Relaxed structures from a DFT study of these cases:
- (cyclopentadienyl)tris(dimethylamido)hafnium adsorbed on a full inhibitor layer of trimethylamine (bound by NMe3 → C3H8N* + ½ H2; 3.2 per nm²) on bare Ru(0001)
- the reaction HfCp(NMe2)3 → C11H22HfN3* + H* (by C-H scission; HfCp(NMe2)3 = (cyclopentadienyl)tris(dimethylamido)hafnium) at a full inhibitor layer of trimethylamine (bound by NMe3 → C3H8N* + ½ H2; 3.2 per nm²) on bare Ru(0001)
- the reaction [C3H8N]* + HfCp(NMe2)3 → NMe2* + [C3H8N]Hf(C5H5)(NMe2)2* (HfCp(NMe2)3 = (cyclopentadienyl)tris(dimethylamido)hafnium) at a full inhibitor layer of trimethylamine (bound by NMe3 → C3H8N* + ½ H2; 3.2 per nm²) on bare Ru(0001)
- the reaction HfCp(NMe2)3 → Hf(C5H5)(NMe2)2* + NMe2* (HfCp(NMe2)3 = (cyclopentadienyl)tris(dimethylamido)hafnium) at a full inhibitor layer of trimethylamine (bound by NMe3 → C3H8N* + ½ H2; 3.2 per nm²) on bare Ru(0001)
- (cyclopentadienyl)tris(dimethylamido)hafnium adsorbed on a full inhibitor layer of trimethylamine (bound by NMe3 → C3H8N* + ½ H2; 3.2 per nm²), less one molecule per cell, on bare Ru(0001)
- the reaction HfCp(NMe2)3 → C11H22HfN3* + H* (by C-H scission; HfCp(NMe2)3 = (cyclopentadienyl)tris(dimethylamido)hafnium) at a full inhibitor layer of trimethylamine (bound by NMe3 → C3H8N* + ½ H2; 3.2 per nm²), less one molecule per cell, on bare Ru(0001)
- the reaction HfCp(NMe2)3 → Hf(C5H5)(NMe2)2* + NMe2* (HfCp(NMe2)3 = (cyclopentadienyl)tris(dimethylamido)hafnium) at a full inhibitor layer of trimethylamine (bound by NMe3 → C3H8N* + ½ H2; 3.2 per nm²), less one molecule per cell, on bare Ru(0001)
- the reaction [C3H8N]* + HfCp(NMe2)3 → NMe2* + [C3H8N]Hf(C5H5)(NMe2)2* (HfCp(NMe2)3 = (cyclopentadienyl)tris(dimethylamido)hafnium) at a full inhibitor layer of trimethylamine (bound by NMe3 → C3H8N* + ½ H2; 3.2 per nm²), less one molecule per cell, on bare Ru(0001)

They can include metastable forms and reference structures, such as a clean host or a free molecule. Learned potentials proposed many of the starting structures, and made any amorphous part.

A slab (C26H63HfN8Ru100), relaxed in r2SCAN+rVV10 with the first 50 atoms held:
198
Lattice="13.485 0 0 -6.7425 11.6784 0 0 0 30" pbc="T T F"
Ru 0 1.557 6
Ru 2.697 1.557 6
Ru 5.394 1.557 6
Ru 8.091 1.557 6
Ru 10.788 1.557 6
Ru -1.349 3.893 6
Ru 1.348 3.893 6
Ru 4.045 3.893 6
Ru 6.742 3.893 6
Ru 9.439 3.893 6
Ru -2.697 6.229 6
Ru 0 6.229 6
Ru 2.697 6.229 6
Ru 5.394 6.229 6
Ru 8.091 6.229 6
Ru -4.046 8.564 6
Ru -1.349 8.564 6
Ru 1.348 8.564 6
Ru 4.045 8.564 6
Ru 6.742 8.564 6
Ru -5.394 10.9 6
Ru -2.697 10.9 6
Ru 0 10.9 6
Ru 2.697 10.9 6
Ru 5.394 10.9 6
Ru 1.348 0.779 8.126
Ru 4.045 0.779 8.126
Ru 6.742 0.779 8.126
Ru 9.439 0.779 8.126
Ru 12.136 0.779 8.126
Ru 0 3.114 8.126
Ru 2.697 3.114 8.126
Ru 5.394 3.114 8.126
Ru 8.091 3.114 8.126
Ru 10.788 3.114 8.126
Ru -1.349 5.45 8.126
Ru 1.348 5.45 8.126
Ru 4.045 5.45 8.126
Ru 6.742 5.45 8.126
Ru 9.439 5.45 8.126
Ru -2.697 7.786 8.126
Ru 0 7.786 8.126
Ru 2.697 7.786 8.126
Ru 5.394 7.786 8.126
Ru 8.091 7.786 8.126
Ru -4.046 10.121 8.126
Ru -1.349 10.121 8.126
Ru 1.348 10.121 8.126
Ru 4.045 10.121 8.126
Ru 6.742 10.121 8.126
Ru -0.011 1.548 10.244
Ru 8.102 1.567 10.237
Ru 10.788 1.551 10.22
Ru -1.359 3.896 10.24
Ru 1.349 3.894 10.232
Ru 4.041 3.878 10.246
Ru 9.432 3.89 10.227
Ru -2.699 6.234 10.242
Ru 2.684 6.238 10.234
Ru 8.089 6.229 10.244
Ru -0.001 6.254 10.249
Ru -4.047 8.576 10.235
Ru -5.383 10.885 10.242
Ru 5.391 10.901 10.242
Ru 2.718 1.559 10.286
Ru 5.392 1.555 10.266
Ru 6.74 3.902 10.265
Ru 5.408 6.221 10.261
Ru -1.341 8.569 10.259
Ru 1.335 8.562 10.252
Ru 4.045 8.557 10.259
Ru 6.756 8.553 10.253
Ru -2.702 10.909 10.277
Ru -0.006 10.889 10.252
Ru 2.701 10.894 10.256
Ru 1.329 0.773 12.288
Ru 6.798 0.761 12.291
Ru 9.494 0.755 12.335
Ru 12.205 0.759 12.347
Ru -0.056 3.131 12.253
Ru 8.106 3.054 12.33
Ru 10.805 3.129 12.266
Ru 2.627 3.196 12.336
Ru -1.383 5.439 12.265
Ru 1.355 5.41 12.302
Ru 9.484 5.416 12.271
Ru 4.066 5.485 12.269
Ru -2.715 7.786 12.283
Ru 2.717 7.8 12.293
Ru 5.352 7.794 12.278
Ru 8.089 7.758 12.348
Ru -4.024 10.101 12.3
Ru -1.356 10.11 12.308
Ru 1.356 10.092 12.297
Ru 4.02 10.079 12.281
Ru 6.739 10.094 12.339
Ru 4.061 0.771 12.41
Ru 5.34 3.091 12.352
Ru 6.78 5.451 12.388
Ru -0.019 7.773 12.456
C -0.153 0.401 14.133
H 7.137 1.134 14.141
C 7.952 1.928 14.119
N 1.822 4.356 14.097
H 0.949 0.716 14.158
H 0.055 3.135 14.306
C 4.965 2.656 14.395
C 7.585 7.366 14.36
N 9.171 1.182 14.502
H 3.621 5.375 14.489
N 6.611 10.65 14.542
N 4.266 1.355 14.63
H 10.316 2.952 14.575
H 9.22 5.32 14.555
N 7.203 5.948 14.583
H -2.648 7.162 14.601
C 0.142 7.506 14.648
H 6.723 7.976 14.634
H 4.523 10.584 14.587
H -1.775 9.362 14.69
H 2.419 2.277 14.83
H 4.333 3.437 14.802
H 0.499 6.484 14.794
H 5.876 0.012 14.851
C 0.692 3.853 14.866
H 0.942 8.218 14.884
H -4.814 10.466 14.906
H 1.468 11.034 14.879
H -0.528 1.022 14.968
H 7.624 2.534 14.982
H 5.889 2.661 14.974
C 2.705 5.059 15.007
H 8.42 7.625 15.025
H 5.239 6.445 15.083
C 10.11 2.067 15.194
H 0.026 4.657 15.199
C 8.329 5.248 15.198
C 5.368 10.309 15.229
H 8.092 4.2 15.338
C 8.832 0.085 15.41
C 5.051 0.418 15.431
H 11.041 1.538 15.385
C 3.049 1.607 15.401
H -1.81 5.826 15.387
H 2.239 5.968 15.403
H 5.324 9.239 15.433
C 6.063 5.867 15.504
C -2.103 6.869 15.516
C -5.758 10.37 15.453
H 2.523 0.675 15.581
H 5.754 4.828 15.625
N -0.928 7.722 15.689
H 2.841 8.714 15.725
C -1.368 9.113 15.688
H -2.346 11.276 15.714
H 1.024 3.305 15.761
H 7.648 9.358 15.842
H 2.993 11.272 15.762
H 2.991 4.431 15.866
H -0.518 9.774 15.877
H 9.668 2.401 16.148
H 8.564 5.71 16.172
H 5.295 10.864 16.181
H 8.283 0.493 16.275
H 5.426 0.913 16.343
H -5.784 11.075 16.298
H 3.311 2.064 16.37
H -2.759 6.981 16.384
H -2.137 9.252 16.449
H 6.341 6.288 16.484
C 2.645 8.538 16.777
H 3.567 6.548 17.108
H -0.872 4.089 17.168
Hf 0.46 7.458 17.443
H 1.545 10.369 17.434
C 3.032 7.395 17.509
H -1.586 5.617 17.713
C 1.965 9.405 17.674
H 1.438 3.605 17.862
C -0.802 4.885 17.922
N 0.522 5.501 17.931
H -0.846 10.107 18.157
H 2.508 4.929 18.325
C 1.495 4.548 18.421
N -0.922 8.096 18.82
H -1.029 4.439 18.9
C 2.616 7.563 18.855
C 1.966 8.804 18.958
C -1.238 9.503 18.976
H -2.325 9.669 19.011
H 1.309 4.308 19.478
H 2.754 6.854 19.657
H 1.519 9.216 19.85
H -0.82 9.906 19.913
H -1.027 6.338 19.977
C -1.304 7.388 20.026
H -2.388 7.45 20.199
H -0.813 7.821 20.914

A slab (C26H63HfN8Ru100), relaxed in r2SCAN+rVV10 with the first 50 atoms held:
198
Lattice="13.485 0 0 -6.7425 11.6784 0 0 0 30" pbc="T T F"
Ru 0 1.557 6
Ru 2.697 1.557 6
Ru 5.394 1.557 6
Ru 8.091 1.557 6
Ru 10.788 1.557 6
Ru -1.349 3.893 6
Ru 1.348 3.893 6
Ru 4.045 3.893 6
Ru 6.742 3.893 6
Ru 9.439 3.893 6
Ru -2.697 6.229 6
Ru 0 6.229 6
Ru 2.697 6.229 6
Ru 5.394 6.229 6
Ru 8.091 6.229 6
Ru -4.046 8.564 6
Ru -1.349 8.564 6
Ru 1.348 8.564 6
Ru 4.045 8.564 6
Ru 6.742 8.564 6
Ru -5.394 10.9 6
Ru -2.697 10.9 6
Ru 0 10.9 6
Ru 2.697 10.9 6
Ru 5.394 10.9 6
Ru 1.348 0.779 8.126
Ru 4.045 0.779 8.126
Ru 6.742 0.779 8.126
Ru 9.439 0.779 8.126
Ru 12.136 0.779 8.126
Ru 0 3.114 8.126
Ru 2.697 3.114 8.126
Ru 5.394 3.114 8.126
Ru 8.091 3.114 8.126
Ru 10.788 3.114 8.126
Ru -1.349 5.45 8.126
Ru 1.348 5.45 8.126
Ru 4.045 5.45 8.126
Ru 6.742 5.45 8.126
Ru 9.439 5.45 8.126
Ru -2.697 7.786 8.126
Ru 0 7.786 8.126
Ru 2.697 7.786 8.126
Ru 5.394 7.786 8.126
Ru 8.091 7.786 8.126
Ru -4.046 10.121 8.126
Ru -1.349 10.121 8.126
Ru 1.348 10.121 8.126
Ru 4.045 10.121 8.126
Ru 6.742 10.121 8.126
Ru -0.006 1.55 10.245
Ru 8.105 1.57 10.238
Ru 10.792 1.557 10.227
Ru -1.357 3.896 10.245
Ru 1.351 3.892 10.235
Ru 4.044 3.874 10.243
Ru 9.438 3.892 10.248
Ru -2.692 6.23 10.239
Ru 2.682 6.239 10.231
Ru 8.084 6.238 10.244
Ru -4.055 8.572 10.242
Ru 1.34 8.559 10.25
Ru 6.747 8.557 10.244
Ru -5.387 10.886 10.236
Ru -0.003 10.89 10.248
Ru 5.393 10.902 10.239
Ru 2.72 1.558 10.282
Ru 5.394 1.555 10.266
Ru 6.745 3.9 10.264
Ru 5.403 6.221 10.258
Ru 0 6.252 10.255
Ru -1.335 8.569 10.253
Ru 4.046 8.56 10.254
Ru -2.699 10.907 10.273
Ru 2.704 10.894 10.254
Ru 1.335 0.768 12.284
Ru 6.805 0.761 12.292
Ru 9.503 0.751 12.33
Ru 8.11 3.048 12.346
Ru -0.053 3.133 12.261
Ru 10.821 3.127 12.281
Ru 2.636 3.19 12.335
Ru -1.371 5.434 12.269
Ru 1.363 5.407 12.305
Ru 9.445 5.445 12.306
Ru 4.061 5.477 12.26
Ru 8.132 7.745 12.348
Ru -2.678 7.812 12.269
Ru 2.728 7.805 12.289
Ru 5.352 7.781 12.276
Ru -4.021 10.094 12.294
Ru -1.348 10.108 12.304
Ru 1.362 10.091 12.291
Ru 4.026 10.083 12.28
Ru 6.741 10.083 12.338
Ru 4.064 0.765 12.4
Ru 12.22 0.761 12.353
Ru 5.345 3.078 12.358
Ru 6.73 5.448 12.37
Ru -0.002 7.773 12.462
C -0.103 0.388 14.13
H 7.166 1.081 14.14
C 7.972 1.888 14.122
N 1.903 4.369 14.099
H 1.004 0.682 14.153
H 9.224 5.875 14.202
C 8.408 6.68 14.161
C 4.992 2.583 14.4
H 0.087 3.25 14.364
H 3.779 5.286 14.44
N 9.196 1.15 14.502
H -2.418 6.964 14.514
H 6.023 7.703 14.48
N 6.625 10.629 14.511
N 4.258 1.297 14.615
H 10.325 2.929 14.582
N 7.175 5.955 14.557
H 4.542 10.621 14.598
C 0.246 7.566 14.655
H -1.817 9.23 14.739
H 2.428 2.247 14.823
H 0.738 6.6 14.798
H -4.793 10.418 14.807
H -0.889 11.612 14.816
H 5.931 2.522 14.944
H 4.411 3.374 14.863
C 0.791 3.905 14.914
H 0.945 8.377 14.887
H 1.496 10.998 14.873
H -0.468 1.008 14.97
H 7.646 2.487 14.985
C 2.837 5.059 14.969
H 8.744 7.348 14.977
H 8.251 4.271 15.131
C 10.129 2.038 15.196
C 6.212 6.866 15.166
C 5.39 10.34 15.233
H 0.198 4.742 15.298
H 2.437 6.016 15.325
C 8.859 0.049 15.407
C 5.018 0.322 15.395
H 11.066 1.517 15.381
C 3.048 1.566 15.39
H -1.56 5.682 15.357
H 5.278 6.344 15.365
C -5.725 10.237 15.353
C 7.483 4.918 15.544
C -1.932 6.701 15.467
H 5.319 9.284 15.477
H 2.505 0.643 15.573
H 7.696 9.173 15.571
H -2.391 11.172 15.626
N -0.839 7.644 15.706
H 2.926 8.584 15.735
C -1.402 8.993 15.735
H 1.137 3.325 15.784
H 6.587 4.336 15.767
H 3.019 11.237 15.76
H 3.089 4.452 15.854
H -0.611 9.717 15.948
H 6.613 7.269 16.112
H 9.688 2.366 16.153
H 5.355 10.929 16.166
H 8.306 0.453 16.272
H 5.375 0.775 16.336
H -2.656 6.76 16.284
H -5.734 10.806 16.297
H 3.321 2.016 16.359
H 7.854 5.385 16.471
H -2.183 9.052 16.494
C 2.724 8.444 16.791
H -0.75 4.007 17.18
H 3.639 6.466 17.202
H 1.603 10.29 17.365
Hf 0.524 7.384 17.482
C 3.1 7.327 17.564
C 2.023 9.336 17.645
H -1.495 5.517 17.727
H 1.562 3.555 17.895
C -0.704 4.795 17.943
N 0.61 5.431 17.981
H -0.807 10.008 18.181
H 2.598 4.888 18.409
C 1.59 4.487 18.474
H -0.941 4.335 18.912
C 2.661 7.536 18.897
N -0.873 8 18.851
C 2.005 8.779 18.949
C -1.193 9.406 19.005
H -2.28 9.568 19.045
H 1.385 4.223 19.522
H 2.785 6.853 19.723
H 1.545 9.22 19.82
H -0.771 9.815 19.938
H -0.983 6.24 20.003
C -1.269 7.288 20.049
H -2.357 7.341 20.205
H -0.797 7.724 20.944

A slab (C15H40N5Ru100), relaxed in r2SCAN+rVV10 with the first 50 atoms held:
160
Lattice="13.485 0 0 -6.7425 11.6784 0 0 0 25" pbc="T T F"
Ru 0 1.557 6
Ru 2.697 1.557 6
Ru 5.394 1.557 6
Ru 8.091 1.557 6
Ru 10.788 1.557 6
Ru -1.349 3.893 6
Ru 1.348 3.893 6
Ru 4.045 3.893 6
Ru 6.742 3.893 6
Ru 9.439 3.893 6
Ru -2.697 6.229 6
Ru 0 6.229 6
Ru 2.697 6.229 6
Ru 5.394 6.229 6
Ru 8.091 6.229 6
Ru -4.046 8.564 6
Ru -1.349 8.564 6
Ru 1.348 8.564 6
Ru 4.045 8.564 6
Ru 6.742 8.564 6
Ru -5.394 10.9 6
Ru -2.697 10.9 6
Ru 0 10.9 6
Ru 2.697 10.9 6
Ru 5.394 10.9 6
Ru 1.348 0.779 8.126
Ru 4.045 0.779 8.126
Ru 6.742 0.779 8.126
Ru 9.439 0.779 8.126
Ru 12.136 0.779 8.126
Ru 0 3.114 8.126
Ru 2.697 3.114 8.126
Ru 5.394 3.114 8.126
Ru 8.091 3.114 8.126
Ru 10.788 3.114 8.126
Ru -1.349 5.45 8.126
Ru 1.348 5.45 8.126
Ru 4.045 5.45 8.126
Ru 6.742 5.45 8.126
Ru 9.439 5.45 8.126
Ru -2.697 7.786 8.126
Ru 0 7.786 8.126
Ru 2.697 7.786 8.126
Ru 5.394 7.786 8.126
Ru 8.091 7.786 8.126
Ru -4.046 10.121 8.126
Ru -1.349 10.121 8.126
Ru 1.348 10.121 8.126
Ru 4.045 10.121 8.126
Ru 6.742 10.121 8.126
Ru -0.011 1.557 10.238
Ru 8.1 1.569 10.24
Ru 10.788 1.563 10.23
Ru 4.047 3.889 10.244
Ru -2.695 6.23 10.248
Ru -0.001 6.248 10.25
Ru 2.695 6.23 10.24
Ru 8.087 6.24 10.245
Ru -4.054 8.575 10.246
Ru 1.341 8.56 10.244
Ru 6.747 8.557 10.241
Ru -5.386 10.885 10.237
Ru 5.392 10.902 10.239
Ru 2.712 1.554 10.253
Ru 5.391 1.554 10.265
Ru -1.35 3.89 10.253
Ru 1.342 3.893 10.256
Ru 6.749 3.899 10.259
Ru 9.441 3.895 10.252
Ru 5.394 6.22 10.251
Ru -1.336 8.569 10.259
Ru 4.048 8.561 10.257
Ru -2.701 10.913 10.279
Ru -0.01 10.892 10.256
Ru 2.707 10.898 10.251
Ru 1.326 0.787 12.279
Ru 6.784 0.767 12.301
Ru 9.487 0.75 12.333
Ru 12.214 0.773 12.346
Ru 5.33 3.105 12.338
Ru 10.83 3.122 12.292
Ru -0.017 3.158 12.292
Ru 2.661 3.156 12.274
Ru -1.341 5.414 12.281
Ru 1.352 5.437 12.285
Ru 9.437 5.444 12.305
Ru 4.009 5.464 12.288
Ru -2.673 7.803 12.284
Ru 2.727 7.788 12.288
Ru 5.356 7.772 12.28
Ru 8.13 7.753 12.344
Ru -4.03 10.104 12.296
Ru -1.353 10.119 12.32
Ru 1.367 10.091 12.279
Ru 4.026 10.092 12.278
Ru 6.737 10.086 12.34
Ru 4.024 0.806 12.411
Ru 8.106 3.043 12.352
Ru 6.73 5.449 12.36
Ru 0.029 7.779 12.386
C -0.116 0.41 14.114
H 0.99 0.707 14.135
H 7.052 1.056 14.137
C 7.894 1.842 14.112
H 9.233 5.901 14.21
C 8.399 6.685 14.159
C 4.888 2.779 14.391
H -2.421 7.301 14.406
H 6.011 7.689 14.446
N 9.102 1.074 14.494
N 7.168 5.942 14.527
N 6.625 10.652 14.502
N 4.053 1.562 14.626
C 0.364 7.488 14.581
H 4.543 10.645 14.586
H 2.245 2.673 14.691
H 10.257 2.829 14.654
H 0.639 6.436 14.706
H -1.433 9.576 14.66
H 4.37 3.646 14.813
H 1.23 8.109 14.824
H -4.789 10.5 14.815
H 1.359 10.929 14.764
H -0.485 1.044 14.939
H 5.821 2.653 14.937
H 5.621 0.22 15.041
H 7.57 2.45 14.969
H 8.712 7.357 14.977
H 8.246 4.259 15.114
C 6.17 6.833 15.117
C 10.033 1.928 15.238
H -1.621 5.944 15.236
C 5.387 10.355 15.221
C 2.823 1.98 15.314
H 5.228 6.303 15.257
C -1.868 7.001 15.348
C 1.999 11.605 15.34
H 10.958 1.388 15.426
C -5.72 10.288 15.352
C 4.711 0.588 15.506
H 2.209 1.113 15.546
C 7.48 4.911 15.523
N -0.696 7.795 15.493
H 5.312 9.297 15.453
C -1.006 9.184 15.622
H 7.729 9.222 15.57
H 2.889 11.064 15.651
H -2.7 11.418 15.65
H 6.584 4.338 15.758
H -0.111 9.758 15.858
H 6.531 7.219 16.085
H 8.2 0.279 16.232
H 9.579 2.231 16.194
H -2.552 7.148 16.188
H 5.349 10.937 16.156
H 3.088 2.488 16.252
H -5.748 10.856 16.294
H 7.855 5.388 16.441
H -1.752 9.334 16.406
H 4.942 1.046 16.48

A slab (C23H55HfN7Ru100), relaxed in r2SCAN+rVV10 with the first 50 atoms held:
186
Lattice="13.485 0 0 -6.7425 11.6784 0 0 0 27.5" pbc="T T F"
Ru 0 1.557 6
Ru 2.697 1.557 6
Ru 5.394 1.557 6
Ru 8.091 1.557 6
Ru 10.788 1.557 6
Ru -1.349 3.893 6
Ru 1.348 3.893 6
Ru 4.045 3.893 6
Ru 6.742 3.893 6
Ru 9.439 3.893 6
Ru -2.697 6.229 6
Ru 0 6.229 6
Ru 2.697 6.229 6
Ru 5.394 6.229 6
Ru 8.091 6.229 6
Ru -4.046 8.564 6
Ru -1.349 8.564 6
Ru 1.348 8.564 6
Ru 4.045 8.564 6
Ru 6.742 8.564 6
Ru -5.394 10.9 6
Ru -2.697 10.9 6
Ru 0 10.9 6
Ru 2.697 10.9 6
Ru 5.394 10.9 6
Ru 1.348 0.779 8.126
Ru 4.045 0.779 8.126
Ru 6.742 0.779 8.126
Ru 9.439 0.779 8.126
Ru 12.136 0.779 8.126
Ru 0 3.114 8.126
Ru 2.697 3.114 8.126
Ru 5.394 3.114 8.126
Ru 8.091 3.114 8.126
Ru 10.788 3.114 8.126
Ru -1.349 5.45 8.126
Ru 1.348 5.45 8.126
Ru 4.045 5.45 8.126
Ru 6.742 5.45 8.126
Ru 9.439 5.45 8.126
Ru -2.697 7.786 8.126
Ru 0 7.786 8.126
Ru 2.697 7.786 8.126
Ru 5.394 7.786 8.126
Ru 8.091 7.786 8.126
Ru -4.046 10.121 8.126
Ru -1.349 10.121 8.126
Ru 1.348 10.121 8.126
Ru 4.045 10.121 8.126
Ru 6.742 10.121 8.126
Ru 8.083 1.542 10.239
Ru -0.015 1.555 10.241
Ru 5.398 1.552 10.234
Ru 10.781 1.558 10.243
Ru 4.043 3.884 10.24
Ru 6.737 3.893 10.24
Ru -2.697 6.238 10.248
Ru 8.094 6.223 10.244
Ru -4.032 8.568 10.246
Ru -1.339 8.566 10.237
Ru -5.393 10.89 10.245
Ru -0.004 10.901 10.236
Ru 5.393 10.906 10.249
Ru 2.701 1.567 10.26
Ru -1.359 3.886 10.255
Ru 1.349 3.89 10.253
Ru 9.439 3.893 10.264
Ru 0 6.238 10.26
Ru 2.693 6.237 10.253
Ru 5.396 6.239 10.254
Ru 1.351 8.558 10.263
Ru 4.045 8.561 10.253
Ru 6.735 8.563 10.268
Ru -2.693 10.891 10.256
Ru 2.701 10.901 10.253
Ru 4.066 0.738 12.285
Ru 1.332 0.796 12.299
Ru 9.449 0.754 12.349
Ru 8.068 3.096 12.305
Ru 10.833 3.113 12.288
Ru -0.03 3.161 12.292
Ru 5.336 3.177 12.333
Ru -1.319 5.431 12.287
Ru 9.461 5.428 12.346
Ru 1.318 5.466 12.288
Ru 4.056 5.457 12.325
Ru 6.746 5.477 12.272
Ru -0.002 7.79 12.321
Ru 2.7 7.805 12.311
Ru 5.371 7.773 12.297
Ru 8.11 7.792 12.311
Ru -1.353 10.142 12.302
Ru 1.342 10.093 12.286
Ru 4.029 10.098 12.286
Ru 6.733 10.108 12.338
Ru -3.998 10.159 12.289
Ru 6.748 0.813 12.365
Ru 12.206 0.78 12.371
Ru 2.686 3.114 12.358
Ru -2.755 7.794 12.366
C 7.603 1.666 14.132
C -3.902 7.392 14.147
C -0.138 0.404 14.157
H 0.944 0.772 14.211
H 7.858 2.789 14.185
C 4.526 3.99 14.156
H 4.292 5.11 14.233
H 8.496 7.739 14.217
N 8.858 0.952 14.484
N 3.26 3.288 14.501
N 9.55 5.949 14.507
N 6.67 10.637 14.502
H 4.249 1.429 14.635
H -1.841 5.867 14.64
H 0.241 7.974 14.55
H 4.586 10.509 14.605
H 1.07 10.804 14.646
H 10.023 2.667 14.773
H 2.162 5.052 14.826
H 7.469 5.876 14.813
H -4.729 10.56 14.811
H 6.863 1.603 14.948
H -3.443 7.994 14.948
H 12.898 0.991 14.977
H 5.273 3.886 14.963
C 3.555 2.045 15.222
C -2.717 5.568 15.225
C 5.457 10.206 15.199
C 1.807 11.391 15.208
C 9.753 1.761 15.322
C 2.36 4.104 15.333
C 8.389 5.612 15.344
H 2.478 8.466 15.294
H 5.452 9.12 15.3
C -5.653 10.32 15.348
H -1.652 10.267 15.321
H 2.711 10.805 15.343
H 2.639 1.483 15.398
H 10.796 4.49 15.373
H 10.662 1.197 15.533
H 1.414 3.576 15.464
H 8.386 4.541 15.549
H 0.269 6.58 15.645
C 0.02 7.653 15.6
H 7.825 9.257 15.589
H -1.055 7.765 15.745
H 4.026 2.28 16.187
H -2.68 6.075 16.202
H 5.397 10.682 16.191
H 1.383 11.629 16.193
H 9.253 2.026 16.267
H 2.822 4.299 16.312
H 8.436 6.166 16.294
C 2.195 8.249 16.339
H -5.693 10.902 16.28
C -1.822 10.438 16.379
H 2.494 7.207 16.533
N 0.772 8.433 16.545
H 5.989 0.673 16.743
H -3.031 8.669 17.007
H 2.774 8.9 16.998
C -1.347 11.537 17.131
C -2.548 9.603 17.262
Hf -0.16 9.456 18.043
H 0.057 6.317 18.112
H 9.246 0.622 18.541
H 7.502 0.912 18.48
C -1.789 11.389 18.469
C -2.532 10.194 18.551
N 1.302 10.602 18.903
C 8.279 0.346 18.993
C -0.278 6.506 19.134
H 3.347 10.099 19.147
H 5.169 0.382 19.288
H -1.252 6.008 19.271
N -0.356 7.927 19.388
H -2.99 9.785 19.439
H 2.201 8.807 19.554
C 2.364 9.886 19.595
H 0.43 6.013 19.819
H 8.312 0.685 20.04
C -0.777 8.198 20.745
H 2.42 10.179 20.655
H -0.797 9.275 20.94
H -1.783 7.799 20.959
H -0.089 7.748 21.476
